Relaxed structures from a DFT study of the aqueous cleavage of the Si-O bond of Si(OSiH3)2(CH3)-OSiH3 (a cluster model of a low-k organosilicate) by H2SO4; 3 further explicit waters, its parts already together

They can include metastable forms and fragments. Learned potentials proposed many of the starting structures.

The reactants' complex (1 C, 20 H, 10 O, 1 S and 4 Si atoms, singlet), relaxed in B3LYP-D4 in a continuum of water:
36
pbc="F F F"
C -0.063 -2.865 1.442
Si -0.083 -1.207 0.656
O -0.457 -0.019 1.72
Si -0.403 0.331 3.345
O -1.194 -1.117 -0.561
Si -2.853 -1.292 -0.707
O 1.36 -0.82 -0.019
Si 2.492 -1.471 -1.057
O -0.216 -0.369 -2.968
S -0.411 1.209 -3.159
O -1.6 1.562 -2.384
O 0.809 1.835 -2.626
O -0.542 1.37 -4.591
O -1.41 2.344 0.295
O 0.954 3.045 -0.317
O 2.564 1.559 1.001
H -1.05 -3.108 1.866
H 0.195 -3.637 0.7
H 0.682 -2.9 2.252
H 1.001 0.583 3.745
H -1.222 1.545 3.549
H -0.954 -0.808 4.113
H -3.523 -0.115 -0.114
H -3.262 -2.523 0.006
H -3.145 -1.398 -2.15
H 1.851 -2.518 -1.883
H 3.016 -0.377 -1.898
H 3.582 -2.059 -0.246
H -0.528 -0.652 -2.069
H 2.559 1.674 1.964
H -1.257 1.528 0.809
H -1.621 2.032 -0.614
H 1.614 2.501 0.255
H 0.002 2.839 0.039
H 2.161 0.683 0.835
H 0.952 2.616 -1.232

The products' complex (1 C, 20 H, 10 O, 1 S and 4 Si atoms, singlet), relaxed in B3LYP-D4 in a continuum of water:
36
pbc="F F F"
C 2.051 -0.835 1.506
Si 1.449 0.598 0.542
O 0.397 1.516 1.367
Si -0.187 3.04 1.624
O 2.66 1.512 -0.023
Si 3.33 2.412 -1.232
O -2.176 -0.894 0.946
Si -2.116 -0.522 2.566
O 0.611 -0.04 -0.784
S -0.404 0.749 -1.759
O 0.195 2.05 -1.98
O -0.473 -0.102 -2.938
O -1.668 0.809 -1.027
O -1.806 -2.963 -0.571
O -2.444 -2.068 -2.878
O 0.715 -2.896 -0.998
H 1.211 -1.467 1.828
H 2.741 -1.443 0.901
H 2.589 -0.485 2.401
H -1.52 3.168 0.998
H -0.296 3.247 3.085
H 0.745 4.033 1.039
H 3.231 1.691 -2.521
H 2.663 3.73 -1.324
H 4.757 2.607 -0.883
H -2.426 0.914 2.759
H -0.784 -0.831 3.134
H -3.136 -1.364 3.231
H -1.985 -0.2 0.261
H -1.98 -2.215 0.094
H -0.784 -3.014 -0.681
H -2.146 -2.624 -1.486
H -3.32 -1.653 -2.927
H -1.797 -1.333 -2.986
H 0.825 -1.924 -1.015
H 1.275 -3.202 -0.267

An intermediate (1 C, 20 H, 10 O, 1 S and 4 Si atoms, singlet), relaxed in B3LYP-D4 in a continuum of water:
36
pbc="F F F"
C -1.834 0.854 -0.68
Si -0.585 0.265 0.55
O -0.929 0.121 2.155
Si -0.726 0.986 3.548
O 0.877 -0.204 -0.001
Si 2.256 -1.012 0.359
O -1.202 -1.577 0.452
Si -1.729 -2.503 1.761
O 2.425 2.261 0.709
S 1.155 2.897 0.437
O 0.98 3.035 -1.106
O 0.971 4.223 0.976
O 0.003 2.036 0.904
O -0.054 -0.465 -3.344
O -0.72 -2.645 -1.799
O 1.935 1.315 -2.67
H -2.288 0.034 -1.251
H -2.635 1.391 -0.147
H -1.369 1.567 -1.377
H -1.204 0.115 4.646
H -1.53 2.23 3.521
H 0.702 1.312 3.766
H 2.028 -2.472 0.215
H 3.305 -0.591 -0.599
H 2.688 -0.731 1.748
H -2.047 -3.824 1.172
H -0.656 -2.652 2.765
H -2.943 -1.905 2.348
H 0.042 -0.694 -4.283
H 1.396 2.266 -1.686
H 0.055 -3.225 -1.726
H -0.857 0.081 -3.304
H -0.439 -1.905 -2.393
H -1.022 -2.043 -0.454
H 1.255 0.631 -2.893
H 2.697 0.827 -2.321

A reactant or product on its own (1 C, 10 H, 6 O, 1 S and 3 Si atoms, singlet), relaxed in B3LYP-D4 in a continuum of water:
21
pbc="F F F"
C 1.879 -1.77 -1.065
Si 0.554 -0.711 -0.398
O -0.802 -0.733 -1.272
Si -2.156 -0.008 -1.881
O 0.242 -0.969 1.165
Si -0.846 -0.887 2.411
O 1.153 0.902 -0.501
S 0.618 2.191 0.172
O -0.753 2.01 0.537
O 1.399 2.235 1.539
O 1.008 3.297 -0.642
H 2.119 -1.481 -2.1
H 2.788 -1.683 -0.452
H 1.551 -2.822 -1.062
H -1.793 1.314 -2.44
H -2.684 -0.885 -2.949
H -3.163 0.149 -0.808
H -0.469 0.231 3.304
H -0.781 -2.168 3.149
H -2.208 -0.677 1.871
H 2.345 2.466 1.425
